Relaxed surfaces of Si2PB11 (Cm)

Miller indices refer to the conventional cell with roughly a = 10.8 Å, b = 6.1 Å, c = 5.6 Å, beta = 133.4°. A slab's termination, or an adsorbate's site, needn't be the most stable one. Unless it was free, the lattice is the bulk crystal's, which may come from another functional.

A (22-1) slab (44 B, 4 P and 8 Si atoms), relaxed in r2SCAN with the first 28 atoms held:
56
Lattice="6.1911 0 0 -2.8117 8.3425 0 0 0 22.7079" pbc="T T F"
B 3.365 6.744 9.548
B -1.372 7.771 9.463
B 1.953 7.877 9.523
B 5.2 1.27 9.605
Si 1.077 1.43 9.642
B 3.281 3.68 9.658
Si 0.218 4.85 9.811
P 0.291 7.139 10.297
B 4.216 2.386 10.512
B 4.732 4.109 10.546
B 3.292 5.272 10.478
B 3.379 8.298 10.455
B 2.403 2.498 10.612
B 1.88 4.203 10.642
B 4.727 3.095 12.066
B 1.861 3.201 12.126
B 3.273 2.068 12.151
B 2.296 4.937 12.208
Si 4.365 5.097 12.245
B 0.378 7.346 12.261
Si 0.126 0.174 12.414
P 0.2 2.463 12.9
B 3.2 0.596 13.081
B 3.287 3.622 13.058
B 1.312 6.053 13.115
B 1.829 7.775 13.149
B -0.501 6.165 13.215
B -1.023 7.869 13.245
Si 1.211 6.027 6.686
B 1.525 4.05 6.843
Si 3.165 1.226 7.227
B 0.185 3.079 7.153
B -1.207 4.065 7.276
B -2.768 8.333 7.331
B -0.767 5.874 7.431
P 3.205 3.46 7.614
B 0.247 4.638 7.824
B 1.505 0.424 7.93
B 0.037 1.582 7.899
B 4.801 0.501 8.015
B -1.879 7.007 7.963
B 2.461 7.088 7.96
B 0.275 2.647 14.743
B 0.389 5.724 14.666
B -1.118 6.833 14.724
B 1.888 6.755 14.666
B 2.207 0.279 14.825
Si 4.355 0.477 14.919
Si 3.45 3.973 15.29
B 0.375 4.221 15.334
B 0.374 7.283 15.366
B 1.212 1.439 15.579
B 1.648 3.099 15.677
P 3.467 6.197 15.676
B -0.483 1.57 15.83
B -0.943 3.176 15.843

A (010) slab (44 B, 4 P and 8 Si atoms), relaxed in r2SCAN:
56
Lattice="5.57 0 0 -1.7381 7.9258 0 0 0 25.7942" pbc="T T F"
B 4.901 0.342 7.088
B -1.063 7.466 7.07
B 0.657 1.212 7.465
B 3.17 6.644 7.56
P 0.082 4.685 8.242
B 4.727 1.518 8.333
Si 3.887 3.319 8.326
Si 2.024 0.119 8.364
B -0.921 6.315 8.412
B 2.182 7.816 8.396
B 0.643 1.376 9.36
B 3.131 6.601 9.37
B 4.785 0.425 9.822
B -0.981 7.514 9.839
B 2.652 3.582 9.854
B 1.095 4.361 9.91
B 1.238 2.63 10.405
B 2.535 5.344 10.389
Si 3.911 4.12 11.324
P 3.68 0.754 11.396
B 2.723 2.467 11.359
B 0.275 3.832 11.372
B 1.087 5.414 11.375
Si 0.167 7.151 11.405
B 1.23 2.619 12.334
B 2.566 5.335 12.373
B 2.688 3.553 12.818
B 1.131 4.358 12.807
B 4.785 0.395 12.987
B -0.966 7.516 12.976
B 0.65 1.372 13.422
B 3.146 6.582 13.46
B 4.742 1.451 14.419
Si 3.821 3.189 14.389
P 0.026 4.717 14.398
B -0.931 6.43 14.436
B 2.191 7.795 14.422
Si 1.995 0.157 14.47
B 0.619 1.381 15.405
B 3.154 6.593 15.389
B 4.749 0.398 15.884
B -1.002 7.545 15.941
B 2.673 3.551 15.955
B 1.131 4.387 15.972
B 1.215 2.638 16.424
B 2.559 5.339 16.434
B 2.733 2.352 17.382
B 0.266 3.853 17.398
Si 3.94 4.082 17.43
B 1.073 5.481 17.461
Si 0.233 7.282 17.468
P 3.736 0.722 17.552
B 1.254 2.681 18.234
B 2.573 5.174 18.329
B 2.591 3.503 18.724
B 1.247 4.305 18.706

A (111) slab (44 B, 4 P and 8 Si atoms), relaxed in r2SCAN with the first 28 atoms held:
56
Lattice="6.1911 0 0 0.2921 8.248 0 0 0 23.0998" pbc="T T F"
B 0.378 5.694 9.493
B 1.829 6.673 9.612
B 5.168 6.795 9.67
B 3.365 2.933 9.796
B 5.292 0.265 9.861
P 0.291 3.769 9.928
Si 1.169 0.352 10
B 4.308 1.484 10.625
Si 3.506 6.217 10.551
B 2.495 1.615 10.699
B 0.388 6.984 10.736
B 4.819 3.183 10.796
B 1.953 3.274 10.877
B 3.379 4.292 10.975
B 3.373 1.092 12.125
B 4.824 2.071 12.245
B 1.972 2.192 12.303
B 0.461 6.578 12.429
B 2.388 3.911 12.493
Si 4.456 3.997 12.633
P 3.579 7.414 12.561
Si 0.31 1.614 13.183
B 1.404 5.129 13.258
B 5.782 5.26 13.332
B 3.384 2.381 13.368
B 1.915 6.828 13.428
B 5.24 6.919 13.51
B 0.475 7.937 13.607
Si 4.299 5.013 6.985
B 4.678 3.134 7.24
P 3.221 0.283 7.311
B 2.338 4.907 7.344
B 1.906 3.309 7.355
B 3.291 2.112 7.468
B 0.404 7.447 7.523
Si 0.202 2.599 7.864
B 1.331 6.089 7.991
B 5.62 6.174 8.026
B 3.319 3.616 8.185
B 1.898 7.813 8.169
B 5.115 7.902 8.246
B 0.102 0.668 8.333
B 0.474 4.732 14.77
B 1.924 5.717 14.876
B 5.222 5.811 14.942
B 3.474 1.981 15.015
B 5.673 7.572 15.148
P 0.431 2.802 15.273
Si 1.629 7.722 15.303
Si 3.579 4.921 15.638
B 4.219 0.475 15.68
B 0.462 6.174 15.731
B 2.633 0.697 16.023
B 4.868 2.491 15.954
B 2.114 2.246 16.193
B 3.502 3.189 16.436

A (001) slab (66 B, 6 P and 12 Si atoms), relaxed in r2SCAN with the first 34 atoms held:
84
Lattice="6.1911 0 0 -0.2002 10.6051 0 0 0 26.0048" pbc="T T F"
B 5.292 2.843 10.955
B 0.096 4.605 10.955
B 2.096 8.146 10.955
B 3.092 9.908 10.955
Si 1.169 2.837 11.119
Si 4.164 8.14 11.119
B 3.365 0.495 12.223
B 4.308 2.165 12.223
B 0.169 5.798 12.223
B 1.112 7.467 12.223
B 2.495 2.088 12.352
B 5.49 7.391 12.352
P 3.287 5.138 12.753
P 0.091 10.441 12.753
B 4.819 0.775 13.215
B 1.623 6.078 13.215
B 1.953 0.736 13.331
B 3.373 3.25 13.331
B 4.948 6.039 13.331
B 0.177 8.553 13.331
B 4.824 2.46 13.921
B 0.183 5.204 13.921
B 1.629 7.762 13.921
B 3.178 10.506 13.921
B 1.972 2.383 14.031
B 4.968 7.686 14.031
Si 0.31 3.322 14.509
Si 3.305 8.625 14.509
B 2.388 0.986 15.05
B 3.384 2.748 15.05
B 5.384 6.289 15.05
B 0.188 8.051 15.05
Si 4.456 0.98 15.214
Si 1.261 6.282 15.214
Si 0.534 8.908 7.102
B 5.191 10.043 7.199
B 5.767 0.993 7.332
Si 3.034 5.215 7.715
B 0.011 2.457 8.061
B 1.07 4.07 8.118
B 3.995 9.223 8.118
B 5.209 4.058 8.228
B 3.109 7.468 8.236
B 2.222 9.081 8.175
P 3.198 1.646 8.604
P 0.033 7.062 8.661
B 1.531 2.615 9.047
B 4.795 2.62 9.21
B 0.062 5.131 9.164
B 4.538 7.881 9.169
B 3.038 10.374 9.176
B 1.691 7.841 9.3
B 0.078 1.779 9.765
B 1.533 4.316 9.787
B 4.501 9.595 9.803
B 4.878 4.26 9.944
B 3.105 7.015 9.915
B 1.682 9.514 9.899
Si 0.007 10.468 10.348
Si 3.221 5.151 10.48
B 1.399 0.293 16.297
B 3.474 3.952 16.289
B 4.399 5.609 16.286
B 0.256 9.222 16.331
B 2.597 5.535 16.415
B 5.77 0.241 16.462
P 0.423 3.271 16.891
P 3.351 8.563 16.917
B 4.944 4.225 17.286
B 0.563 1.369 17.423
B 2.089 4.184 17.394
B 3.474 6.66 17.424
B 5.017 9.462 17.433
B 1.714 9.577 17.387
B 2.086 0.641 17.933
B 4.802 5.746 18.045
B 0.288 8.625 18.021
B 3.563 3.62 18.071
B 2.204 5.73 18.119
B 5.382 0.482 18.199
Si 3.725 1.64 18.368
Si 0.404 6.649 18.41
B 0.969 0.028 18.945
B 5.688 9.71 19.023

A (11-1) slab (66 B, 6 P and 12 Si atoms), relaxed in r2SCAN with the first 34 atoms held:
84
Lattice="6.1911 0 0 0.1837 10.7032 0 0 0 25.8993" pbc="T T F"
B 5.2 0.692 10.814
B 5.292 6.043 10.814
Si 1.077 0.813 10.924
B 0.091 4.481 10.917
Si 1.169 6.165 10.924
B 0.183 9.832 10.917
B 3.281 2.772 12.032
B 3.373 8.123 12.032
B 4.216 1.225 12.15
B 4.308 6.577 12.15
B 2.403 1.275 12.291
B 2.495 6.626 12.291
Si 0.218 3.719 12.735
Si 0.31 9.071 12.735
B 4.732 2.714 13.017
B 4.824 8.066 13.017
B 1.88 2.749 13.147
B 1.972 8.101 13.147
B 3.273 0.151 13.427
B 3.365 5.502 13.427
B 3.292 3.764 13.523
B 3.384 9.115 13.523
B 4.727 1.089 13.851
B 4.819 6.441 13.851
B 1.861 1.153 13.956
B 1.953 6.504 13.956
P 0.2 0.131 14.273
P 0.291 5.483 14.273
B 2.296 2.629 14.871
B 2.388 7.981 14.871
B 3.287 1.067 14.975
Si 4.365 2.751 14.982
B 3.379 6.418 14.975
Si 4.456 8.103 14.982
Si 4.112 3.512 6.797
B 2.389 3.958 7.399
B 6.191 0.717 8.145
B 1.004 4.504 8.162
B 5.324 4.538 8.192
B 6.284 5.956 8.202
B 0.981 10.034 8.288
B 5.562 10.055 8.317
Si 3.242 7.274 8.473
Si 3.159 1.993 8.578
B 1.505 0.831 8.888
B 1.592 6.128 8.908
B 4.735 0.824 9.043
B 4.825 6.131 9.029
B 6.249 3.541 9.421
B 6.267 7.142 9.436
B 0.155 8.883 9.388
B 6.183 1.834 9.464
B 1.681 9.823 9.833
B 1.535 4.481 9.861
B 4.838 4.553 9.913
B 4.9 9.9 9.909
P 3.298 8.832 10.214
P 3.2 3.553 10.272
B 0.487 10.088 16.047
B 0.397 4.734 16.069
B 1.334 3.214 16.216
B 1.39 8.497 16.171
B 5.705 3.255 16.309
B 5.812 8.551 16.292
Si 3.42 0.367 16.935
Si 3.498 5.804 16.862
B 1.854 4.702 17.1
B 5.139 4.746 17.13
B 1.895 10.023 17.229
B 0.479 7.442 17.323
B 5.309 10.043 17.279
B 0.344 0.444 17.409
B 0.406 2.131 17.417
B 0.418 5.753 17.525
B 1.942 3.06 17.928
B 1.876 8.455 17.898
B 5.135 3.126 17.977
B 5.334 8.466 17.972
B 0.521 9.752 18.286
P 3.573 7.541 18.41
P 3.522 2.061 18.487
B 5.859 4.599 18.632
B 0.458 3.177 18.788
Si 1.579 4.848 19.23

A (20-1) slab (66 B, 6 P and 12 Si atoms), relaxed in r2SCAN with the first 34 atoms held:
84
Lattice="5.3524 0 0 -1.5772 10.017 0 0 0 28.7641" pbc="T T F"
B 0.824 0.57 11.203
B 2.711 5.578 11.203
Si 1.056 4.433 11.549
Si 2.944 9.442 11.549
Si 3.518 2.433 11.875
Si 0.053 7.442 11.875
P 1.753 1.213 12.811
P 3.641 6.221 12.811
B 0.572 4.098 13.418
B 2.459 9.107 13.418
B 4.459 3.084 13.476
B 0.994 8.093 13.476
B 0.703 2.433 13.957
B 4.413 4.808 13.957
B 2.591 7.442 13.957
B 0.948 9.817 13.957
B 4.055 0.268 14.804
B 4.572 1.932 14.826
B 3.42 3.597 14.826
B 1.681 3.7 14.804
B 0.59 5.277 14.804
B 1.107 6.941 14.826
B -0.045 8.605 14.826
B 3.568 8.708 14.804
B 0.765 2.445 15.71
B 4.445 4.862 15.71
B 2.652 7.453 15.71
B 0.98 9.87 15.71
B 0.717 4.199 16.218
B 2.605 9.207 16.218
Si 4.415 3.054 16.564
Si 0.95 8.062 16.564
Si 1.524 1.054 16.889
Si 3.411 6.063 16.889
Si 1.024 9.454 7.627
P 4.087 2.811 7.726
P -0.008 7.456 7.731
B 0.814 0.403 8.368
B 2.954 9.577 8.395
B 1.036 4.378 8.487
B 2.441 5.41 8.572
B 4.645 1.306 8.873
B 2.772 3.772 8.892
B 0.977 6.195 8.902
B -0.856 8.731 8.944
B 1.775 0.034 9.808
B 3.57 0.011 9.784
B 0.772 1.613 9.792
B 1.295 3.254 9.812
B 0.039 4.979 9.813
B 3.666 5.102 9.795
B 2.533 6.683 9.777
B 3.03 8.36 9.799
B 4.592 1.262 10.675
B 2.77 3.828 10.698
B 1.062 6.236 10.691
B -0.735 8.81 10.697
P 1.653 4.851 17.741
P 3.536 9.845 17.87
B 3.834 2.72 18.412
B 0.521 7.696 18.434
B 2.389 1.702 18.533
B -0.955 6.699 18.505
B 2.326 3.456 18.885
B 0.639 6.011 18.899
B 4.013 1.085 18.995
B -0.984 8.404 19.019
B 1.265 2.396 19.809
B 4.885 2.425 19.843
B 3.827 3.954 19.792
B -0.831 5.528 19.839
B 1.686 7.203 19.814
B 2.63 0.488 19.894
B 3.431 7.162 19.922
B 0.571 8.816 19.864
B 2.145 3.798 20.607
B 0.852 5.728 20.609
B 4.046 1.136 20.826
B -0.916 8.428 20.826
B 0.539 7.482 21.036
B 3.631 2.819 21.063
Si 2.064 1.662 21.632
Si -0.992 6.426 21.805
Si 3.66 9.937 22.078

A (100) slab (33 B, 3 P and 6 Si atoms), relaxed in r2SCAN with the first 14 atoms held:
42
Lattice="5.57 0 0 0 6.0901 0 0 0 24.9778" pbc="T T F"
B 2.569 2.033 10.823
B 2.569 4.057 10.823
B 1.109 3.045 10.904
B 4.641 0 11.91
B 3.147 0.959 12.067
B 3.147 5.132 12.067
Si 0.165 3.045 12.631
B 4.601 1.469 12.994
B 4.601 4.621 12.994
B 2.197 0 13.288
Si 0.258 0 13.571
B 3.047 1.444 13.809
B 3.047 4.646 13.809
P 1.942 3.045 14.155
B 4.829 0 6.71
B 0.26 1.034 7.202
B 0.26 5.056 7.202
B 1.158 2.109 8.121
B 2.588 3.045 8.051
B 1.158 3.981 8.121
Si 3.882 0 8.528
B 2.664 1.558 8.978
B 2.664 4.532 8.978
B 0.255 3.045 9.37
Si 3.884 3.045 9.563
B 1.117 1.587 9.868
B 1.117 4.503 9.868
P 5.565 0 10.203
B 4.479 0.994 14.781
B 4.479 5.096 14.781
B 3.018 0 14.896
B 0.956 3.045 15.817
B 5.048 2.113 15.98
B 5.048 3.978 15.98
Si 2.151 0 16.723
B 0.905 1.584 16.918
B 0.905 4.506 16.918
B 4.099 3.045 17.283
Si 2.102 3.045 17.521
B 4.902 1.577 17.662
B 4.902 4.513 17.662
P 3.959 0 18.256

A (10-1) slab (88 B, 8 P and 16 Si atoms), relaxed in r2SCAN with the first 42 atoms held:
112
Lattice="8.1142 0 0 0 12.1803 0 0 0 24.6015" pbc="T T F"
Si 5.825 0 10.804
Si 5.825 6.09 10.804
B 2.361 0.959 10.875
B 2.361 5.132 10.875
B 2.361 7.049 10.875
B 2.361 11.222 10.875
Si 4.927 3.045 11.096
Si 4.927 9.135 11.096
B 0.638 1.444 11.151
B 0.638 4.646 11.151
B 0.638 7.534 11.151
B 0.638 10.736 11.151
B 7.714 0 11.356
B 7.714 6.09 11.356
B 2.835 0 12.301
B 2.835 6.09 12.301
B 1.767 1.469 12.494
B 1.767 4.621 12.494
B 1.767 7.56 12.494
B 1.767 10.711 12.494
B 8.106 1.012 12.764
B 8.106 5.078 12.764
B 8.106 7.102 12.764
B 8.106 11.168 12.764
P 4.717 0 12.866
B 5.619 3.045 12.929
P 4.717 6.09 12.866
B 5.619 9.135 12.929
Si 2.365 3.045 13.524
Si 2.365 9.135 13.524
B 7.015 2.086 13.596
B 7.015 4.004 13.596
B 7.015 8.177 13.596
B 7.015 10.094 13.596
Si 1.466 0 13.816
Si 1.466 6.09 13.816
B 5.292 1.601 13.871
B 5.292 4.489 13.871
B 5.292 7.691 13.871
B 5.292 10.579 13.871
B 4.254 3.045 14.076
B 4.254 9.135 14.076
B 1.656 0 6.892
B 0.615 1.327 6.905
B 0.615 10.853 6.905
B 0.082 4.402 7.303
B 6.896 5.261 7.252
B 6.896 6.92 7.252
B 0.082 7.778 7.303
B 7.272 1.544 7.399
P 3.147 6.09 7.429
B 7.272 10.636 7.399
P 3.431 0 7.484
B 4.523 3.125 7.708
B 4.523 9.055 7.708
B 5.897 2.197 8.134
Si 1.101 2.95 8.056
Si 1.101 9.23 8.056
B 5.897 9.984 8.134
B 5.832 4.141 8.177
B 5.832 8.039 8.177
Si 0.705 6.09 8.282
Si 0.209 0 8.389
B 4.135 1.585 8.368
B 3.985 4.588 8.424
B 3.985 7.592 8.424
B 4.135 10.595 8.368
B 3.042 3.037 8.582
B 3.042 9.143 8.582
B 6.293 3.108 9.596
B 6.293 9.072 9.596
B 5.25 1.586 9.742
B 5.25 10.595 9.742
B 5.176 4.551 9.781
B 5.176 7.629 9.781
B 3.458 2.025 10.015
B 3.426 4.051 10.041
B 3.426 8.129 10.041
B 3.458 10.155 10.015
B 0.962 0 10.197
P 0.065 3.054 10.167
B 0.985 6.09 10.207
P 0.065 9.126 10.167
B 7.46 3.038 15.075
B 7.46 9.143 15.075
B 6.435 4.472 15.23
B 6.435 7.708 15.23
B 6.4 1.614 15.256
B 6.4 10.567 15.256
B 4.665 2.127 15.514
B 4.69 4.063 15.514
B 2.196 6.09 15.484
B 4.69 8.117 15.514
B 4.665 10.053 15.514
B 2.205 0 15.606
P 1.263 3.018 15.642
P 1.263 9.162 15.642
Si 7.239 6.09 15.95
Si 7.258 0 15.985
B 3.286 1.366 16.101
B 3.286 10.814 16.101
B 3.538 5.181 16.176
B 3.538 6.999 16.176
B 1.889 4.686 16.449
B 1.889 7.494 16.449
B 1.776 1.39 16.663
B 0.91 6.09 16.742
B 1.776 10.79 16.663
Si 6.124 3.07 16.793
Si 6.124 9.111 16.793
B 0.887 0 16.878
B 2.51 6.09 17.253

A (40-1) slab (44 B, 4 P and 8 Si atoms), relaxed in r2SCAN with the first 28 atoms held:
56
Lattice="6.0901 0 0 3.0451 8.4702 0 0 0 22.7597" pbc="T T F"
B 3.045 4.216 9.466
B 4.489 5.211 9.529
B 7.691 5.211 9.529
B 3.045 0.808 9.711
B 4.057 6.939 9.72
B 8.123 6.939 9.72
Si 6.09 2.113 9.836
P 6.09 4.397 10.352
B 3.045 5.686 10.474
B 5.132 8.032 10.549
B 7.049 8.032 10.549
Si 3.045 2.635 10.624
B 1.576 1.281 10.688
B 4.515 1.281 10.688
B 1.601 0.288 12.135
B 4.489 0.288 12.135
B 6.09 7.763 12.072
B 2.033 2.016 12.326
B 4.057 2.016 12.326
B 6.09 4.356 12.317
Si 3.045 5.661 12.442
P 3.045 7.944 12.958
B 3.045 0.763 13.08
B 5.132 3.109 13.155
B 7.049 3.109 13.155
Si 6.09 6.182 13.23
B 4.621 4.828 13.294
B 7.56 4.828 13.294
B 6.09 0.723 6.785
B 1.41 1.566 6.941
B 4.68 1.566 6.941
B 1.267 3.137 7.344
B 4.824 3.137 7.344
B 3.045 5.71 7.326
Si 6.09 7.088 7.484
P 3.045 0.835 7.697
B 6.09 2.174 7.865
B 2.106 4.444 7.949
B 3.984 4.444 7.949
Si 3.045 7.619 7.937
B 4.492 6.177 8.057
B 7.688 6.177 8.057
B 6.09 2.823 14.676
B 1.501 3.816 14.742
B 4.589 3.816 14.742
B 3.045 7.979 14.821
B 5.005 5.6 14.939
B 7.175 5.6 14.939
Si 3.045 0.906 15.256
B 6.09 4.385 15.382
B 3.931 6.72 15.641
B 8.249 6.72 15.641
P 3.045 3.145 15.755
B 4.458 8.307 15.817
B 7.722 8.307 15.817
Si 6.09 1.253 15.874

A (40-1) slab (44 B, 4 P and 8 Si atoms), relaxed in r2SCAN with the first 28 atoms held:
56
Lattice="6.0901 0 0 3.0451 8.4702 0 0 0 22.7597" pbc="T T F"
B 3.045 4.216 9.466
B 4.489 5.211 9.529
B 7.691 5.211 9.529
B 3.045 0.808 9.711
B 4.057 6.939 9.72
B 8.123 6.939 9.72
Si 6.09 2.113 9.836
P 6.09 4.397 10.352
B 3.045 5.686 10.474
B 5.132 8.032 10.549
B 7.049 8.032 10.549
Si 3.045 2.635 10.624
B 1.576 1.281 10.688
B 4.515 1.281 10.688
B 1.601 0.288 12.135
B 4.489 0.288 12.135
B 6.09 7.763 12.072
B 2.033 2.016 12.326
B 4.057 2.016 12.326
B 6.09 4.356 12.317
Si 3.045 5.661 12.442
P 3.045 7.944 12.958
B 3.045 0.763 13.08
B 5.132 3.109 13.155
B 7.049 3.109 13.155
Si 6.09 6.182 13.23
B 4.621 4.828 13.294
B 7.56 4.828 13.294
B 6.09 0.721 6.793
B 1.414 1.562 6.951
B 4.677 1.562 6.951
B 1.269 3.134 7.347
B 4.821 3.134 7.347
B 3.045 5.708 7.351
Si 6.09 7.069 7.379
P 3.045 0.818 7.702
B 6.09 2.174 7.863
Si 3.045 7.619 7.944
B 2.102 4.444 7.951
B 3.988 4.444 7.951
B 4.504 6.18 8.057
B 7.677 6.18 8.057
B 6.09 2.817 14.672
B 1.5 3.814 14.743
B 4.59 3.814 14.743
B 3.045 7.965 14.82
B 5.014 5.596 14.945
B 7.166 5.596 14.945
Si 3.045 0.91 15.25
B 6.09 4.376 15.388
B 3.926 6.708 15.651
B 8.254 6.708 15.651
P 3.045 3.145 15.76
B 4.459 8.287 15.827
B 7.722 8.287 15.827
Si 6.09 1.246 15.871

A (010) slab (88 B, 8 P and 16 Si atoms), relaxed in r2SCAN:
112
Lattice="5.57 0 0 2.0938 15.8517 0 0 0 25.9003" pbc="T T F"
B 4.776 1.343 6.835
B 5.984 15.786 6.945
P 5.716 4.875 6.969
Si 1.855 0.085 7.102
Si 4.24 3.167 7.121
B 4.894 6.277 7.891
B 6.869 14.635 7.854
B 0.542 1.406 7.995
B 3.225 6.67 8.183
B 4.446 7.751 8.218
B 2.883 8.297 8.335
B 4.124 9.359 8.257
B 4.705 0.464 8.421
B 6.399 11.464 8.396
B 2.773 3.501 8.473
B 1.23 4.305 8.51
B 2.7 15.454 8.478
B 5.045 12.263 8.552
B 6.395 13.244 8.746
B 1.278 2.593 9.012
B 2.634 5.277 8.986
B 4.963 10.598 8.976
Si 2.157 12.042 9.749
Si 5.756 7.065 9.794
B 6.514 10.39 9.845
P 1.852 8.672 9.887
B 4.079 11.833 9.89
B 4.968 13.391 9.881
Si 3.976 15.077 9.948
P 3.669 0.734 10.015
B 2.756 2.427 9.993
B 5.92 3.809 9.967
Si 3.977 4.066 9.991
B 1.169 5.366 9.96
B 5.04 10.566 10.841
B 1.259 2.606 10.942
B 6.424 13.268 10.922
B 2.606 5.301 10.957
B 6.521 11.49 11.292
B 4.977 12.313 11.316
B 2.724 3.517 11.449
B 1.176 4.34 11.412
B 4.583 7.479 11.374
B 3.029 8.294 11.447
B 2.867 15.434 11.55
B 4.789 0.39 11.582
B 4.475 9.291 11.869
B 0.657 1.363 12.014
B 3.158 6.563 11.971
B 6.99 14.496 12.028
B 4.654 6.411 12.902
B 2.197 7.781 12.896
Si 5.829 8.069 12.866
B 3.024 9.362 12.879
Si 2.103 11.101 12.856
P 3.879 12.629 12.916
Si 1.998 0.143 13.034
B 4.762 1.436 13.022
Si 3.841 3.175 13.044
P 5.617 4.703 12.984
B 2.916 14.336 12.998
B 6.029 15.707 13.004
B 3.158 6.57 13.872
B 4.489 9.289 13.886
B 6.99 14.489 13.93
B 0.643 1.365 14.032
B 3.051 8.316 14.318
B 4.605 7.508 14.351
B 4.767 0.368 14.453
B 6.556 11.443 14.452
B 5.007 12.266 14.488
B 2.845 15.405 14.526
B 2.689 3.564 14.609
B 1.146 4.387 14.585
B 6.438 13.227 14.943
B 2.592 5.342 14.979
B 5.091 10.532 14.958
B 1.208 2.64 15.059
P 1.931 8.66 15.885
B 6.587 10.353 15.907
B 4.182 11.735 15.933
Si 2.239 11.992 15.909
B 5.001 13.292 15.94
P 3.59 0.746 16.014
B 5.817 3.907 16.011
B 1.136 5.465 16.019
Si 5.714 7.151 15.953
B 2.682 2.465 16.055
Si 4.018 14.99 16.106
Si 3.895 4.117 16.151
B 1.131 2.672 16.924
B 5.11 10.519 16.889
B 6.466 13.203 16.914
B 2.563 5.318 17.155
B 1.213 4.337 17.348
B 4.438 7.528 17.422
B 6.605 11.427 17.427
B 5.062 12.231 17.39
B 2.567 3.539 17.505
B 2.967 8.39 17.479
B 4.621 0.371 17.566
B 0.292 1.434 17.643
B 7.057 14.596 17.717
B 2.708 15.677 17.682
B 4.373 9.332 17.905
B 3.037 6.709 18.046
B 3.156 14.203 18.01
Si 5.687 8.011 18.798
Si 2.502 11.093 18.779
P 3.978 12.801 18.931
B 2.152 7.86 18.955
B 3.038 9.269 19.065
